Relaxed structures: Fm-3m ZrO2(111) on P63/mmc K3Bi(10-10)

6 cells of ZrO2(111) on 1 of K3Bi(10-10), with [1-21] along [1-210]; the film is strained by +0.7% and −1.5% in the plane and +0.6% along its normal. The learned potential PET-MAD placed the film on the substrate, for up to three pairs of terminations. DFT then relaxed up to 6 Å on each side of the interface, with the rest of the substrate held and the rest of the film rigid, and the same atoms of each slab alone.

The interface (10 Bi, 30 K, 84 O and 42 Zr atoms), relaxed in r2SCAN+rVV10:
166
Lattice="6.1286 0 0 0 10.8565 0 0 0 61.44" pbc="T T F"
K 3.069 8.148 6.878
K 6.126 0.832 8.609
K 6.127 4.596 8.61
Bi 0.003 8.142 8.741
Bi 3.064 2.713 10.237
K 3.059 6.325 10.44
K 3.061 9.955 10.444
K 6.127 2.713 12.109
K 6.126 8.135 12.244
K 3.064 0.899 13.939
K 3.064 4.529 13.939
Bi 3.064 8.142 13.939
Bi 0 2.714 15.708
K 0 6.327 15.708
K 0 9.957 15.708
K 3.064 2.714 17.477
K 3.064 8.142 17.477
K 0 0.899 19.247
K 0 4.529 19.247
Bi 0 8.142 19.247
Bi 3.064 2.714 21.016
K 3.064 6.327 21.016
K 3.064 9.957 21.016
K 0 2.714 22.785
K 0 8.142 22.785
K 3.064 0.899 24.554
K 3.064 4.529 24.554
Bi 3.064 8.142 24.554
Bi 0 2.714 26.323
K 0 6.327 26.323
K 0 9.957 26.323
K 3.043 2.702 28.043
K 3.05 8.171 28.41
K 6.068 4.627 29.815
K 6.048 0.866 29.872
Bi 6.102 8.174 30.289
Bi 3.043 2.782 31.484
K 2.902 6.318 32.177
K 2.845 10.141 32.231
K 6.11 2.888 33.105
O 5.22 4.731 35.245
O 2.24 6.79 35.166
O 2.165 10.227 35.245
O 5.259 1.176 35.261
O 5.197 8.436 35.303
O 2.037 2.988 35.361
Zr 1.084 1.149 36.129
Zr 4.077 3.047 36.073
Zr 4.134 6.701 36.094
Zr 1.113 8.404 36.059
Zr 4.18 10.267 36.122
Zr 1.012 4.716 36.167
O 3.178 1.186 36.817
O 3.12 4.86 36.783
O 0.135 6.592 36.79
O 0.107 10.229 36.841
O 0.018 2.988 36.878
O 3.16 8.458 36.869
O 4.08 3.029 38.249
O 4.158 6.623 38.236
O 1.063 8.416 38.242
O 1.086 1.192 38.256
O 1.066 4.793 38.276
O 4.151 10.256 38.263
Zr 3.119 1.208 39.013
Zr 0.036 2.998 39.036
Zr 3.122 4.815 39.012
Zr 0.06 6.632 39.002
Zr 3.114 8.437 39.021
Zr 0.06 10.227 39.012
O 5.164 1.205 39.737
O 5.155 4.811 39.743
O 2.107 6.628 39.735
O 5.163 8.43 39.743
O 2.101 10.234 39.739
O 2.082 3.002 39.758
O 3.086 1.195 41.221
O 0.021 3.004 41.221
O 3.086 4.814 41.221
O 0.021 6.623 41.221
O 3.086 8.432 41.221
O 0.021 10.242 41.221
Zr 5.135 1.195 41.963
Zr 2.071 3.004 41.963
Zr 5.135 4.814 41.963
Zr 2.071 6.623 41.963
Zr 5.135 8.433 41.963
Zr 2.071 10.242 41.963
O 1.055 1.194 42.704
O 4.119 3.004 42.704
O 1.055 4.813 42.704
O 4.119 6.623 42.704
O 1.055 8.432 42.704
O 4.119 10.241 42.704
O 5.128 1.195 44.172
O 2.064 3.004 44.172
O 5.128 4.814 44.172
O 2.064 6.623 44.172
O 5.128 8.432 44.172
O 2.064 10.242 44.172
Zr 1.049 1.195 44.913
Zr 4.114 3.004 44.913
Zr 1.049 4.814 44.913
Zr 4.114 6.623 44.913
Zr 1.049 8.433 44.913
Zr 4.114 10.242 44.913
O 3.098 1.194 45.655
O 0.034 3.004 45.655
O 3.098 4.813 45.655
O 0.034 6.623 45.655
O 3.098 8.432 45.655
O 0.034 10.241 45.655
O 1.043 1.195 47.122
O 4.107 3.004 47.122
O 1.043 4.814 47.122
O 4.107 6.623 47.122
O 1.043 8.432 47.122
O 4.107 10.242 47.122
Zr 3.092 1.195 47.864
Zr 0.028 3.004 47.864
Zr 3.092 4.814 47.864
Zr 0.028 6.623 47.864
Zr 3.092 8.433 47.864
Zr 0.028 10.242 47.864
O 5.141 1.194 48.605
O 2.076 3.004 48.605
O 5.141 4.813 48.605
O 2.076 6.623 48.605
O 5.141 8.432 48.605
O 2.076 10.241 48.605
O 3.071 1.193 50.074
O 0.007 3.002 50.074
O 3.071 4.812 50.074
O 0.007 6.621 50.074
O 3.071 8.431 50.074
O 0.007 10.24 50.074
Zr 5.117 1.192 50.809
Zr 2.052 3.001 50.809
Zr 5.117 4.811 50.809
Zr 2.052 6.62 50.809
Zr 5.117 8.43 50.809
Zr 2.052 10.239 50.809
O 1.034 1.193 51.56
O 4.098 3.002 51.56
O 1.034 4.812 51.56
O 4.098 6.621 51.56
O 1.034 8.43 51.56
O 4.098 10.24 51.56
O 5.079 1.192 52.97
O 2.015 3.002 52.97
O 5.079 4.811 52.97
O 2.015 6.62 52.97
O 5.079 8.43 52.97
O 2.015 10.239 52.97
Zr 1.034 1.189 53.716
Zr 4.098 2.998 53.716
Zr 1.034 4.808 53.716
Zr 4.098 6.617 53.716
Zr 1.034 8.427 53.716
Zr 4.098 10.236 53.716
O 3.028 1.194 54.521
O 6.093 3.003 54.521
O 3.028 4.813 54.521
O 6.093 6.622 54.521
O 3.028 8.431 54.521
O 6.093 10.241 54.521

The strained slab of Fm-3m ZrO2(111) alone (84 O and 42 Zr atoms), relaxed in r2SCAN+rVV10:
126
Lattice="6.1286 0 0 0 10.8565 0 0 0 33.6" pbc="T T F"
O 5.189 1.216 7.199
O 2.128 3.025 7.198
O 5.189 4.832 7.199
O 2.126 6.646 7.198
O 5.191 8.451 7.199
O 2.126 10.26 7.198
Zr 1.063 1.212 7.997
Zr 4.128 3.024 7.994
Zr 1.064 4.831 7.997
Zr 4.129 6.643 7.996
Zr 1.065 8.45 7.994
Zr 4.128 10.261 7.996
O 3.138 1.214 8.737
O 0.077 3.023 8.737
O 3.138 4.835 8.737
O 0.075 6.641 8.737
O 3.14 8.453 8.738
O 0.074 10.262 8.737
O 1.057 1.214 10.148
O 4.122 3.024 10.145
O 1.057 4.833 10.148
O 4.122 6.643 10.147
O 1.057 8.452 10.146
O 4.122 10.262 10.147
Zr 3.106 1.215 10.894
Zr 0.042 3.024 10.894
Zr 3.106 4.834 10.894
Zr 0.042 6.643 10.894
Zr 3.106 8.453 10.895
Zr 0.042 10.262 10.894
O 5.149 1.215 11.635
O 2.086 3.024 11.634
O 5.149 4.833 11.635
O 2.086 6.643 11.634
O 5.15 8.452 11.635
O 2.085 10.261 11.635
O 3.074 1.215 13.109
O 0.01 3.024 13.109
O 3.074 4.834 13.109
O 0.01 6.643 13.109
O 3.074 8.453 13.109
O 0.01 10.262 13.109
Zr 5.123 1.215 13.85
Zr 2.059 3.025 13.85
Zr 5.123 4.834 13.85
Zr 2.059 6.644 13.85
Zr 5.123 8.453 13.85
Zr 2.059 10.262 13.85
O 1.043 1.215 14.592
O 4.107 3.024 14.592
O 1.043 4.833 14.592
O 4.107 6.643 14.592
O 1.043 8.452 14.592
O 4.107 10.262 14.592
O 5.117 1.215 16.059
O 2.052 3.024 16.059
O 5.117 4.834 16.059
O 2.052 6.643 16.059
O 5.117 8.453 16.059
O 2.052 10.262 16.059
Zr 1.038 1.215 16.801
Zr 4.102 3.025 16.801
Zr 1.038 4.834 16.801
Zr 4.102 6.644 16.801
Zr 1.038 8.453 16.801
Zr 4.102 10.262 16.801
O 3.086 1.215 17.542
O 0.022 3.024 17.542
O 3.086 4.833 17.542
O 0.022 6.643 17.542
O 3.086 8.452 17.542
O 0.022 10.262 17.542
O 1.031 1.215 19.01
O 4.095 3.024 19.01
O 1.031 4.834 19.01
O 4.095 6.643 19.01
O 1.031 8.453 19.01
O 4.095 10.262 19.01
Zr 3.08 1.215 19.752
Zr 0.016 3.025 19.752
Zr 3.08 4.834 19.752
Zr 0.016 6.644 19.752
Zr 3.08 8.453 19.752
Zr 0.016 10.262 19.752
O 5.129 1.215 20.493
O 2.065 3.024 20.493
O 5.129 4.833 20.493
O 2.065 6.643 20.493
O 5.129 8.452 20.493
O 2.065 10.262 20.493
O 3.059 1.213 21.961
O 6.124 3.023 21.961
O 3.059 4.832 21.961
O 6.124 6.642 21.961
O 3.059 8.451 21.961
O 6.124 10.26 21.961
Zr 5.105 1.212 22.696
Zr 2.041 3.022 22.696
Zr 5.105 4.831 22.696
Zr 2.041 6.641 22.696
Zr 5.105 8.45 22.696
Zr 2.041 10.259 22.696
O 1.022 1.213 23.448
O 4.086 3.022 23.448
O 1.022 4.832 23.448
O 4.086 6.641 23.448
O 1.022 8.451 23.448
O 4.086 10.26 23.448
O 5.068 1.212 24.858
O 2.003 3.022 24.858
O 5.068 4.831 24.858
O 2.003 6.641 24.858
O 5.068 8.45 24.858
O 2.003 10.259 24.858
Zr 1.022 1.209 25.603
Zr 4.087 3.019 25.603
Zr 1.022 4.828 25.603
Zr 4.087 6.637 25.603
Zr 1.022 8.447 25.603
Zr 4.087 10.256 25.603
O 3.017 1.214 26.409
O 6.081 3.023 26.409
O 3.017 4.833 26.409
O 6.081 6.642 26.409
O 3.017 8.452 26.409
O 6.081 10.261 26.409
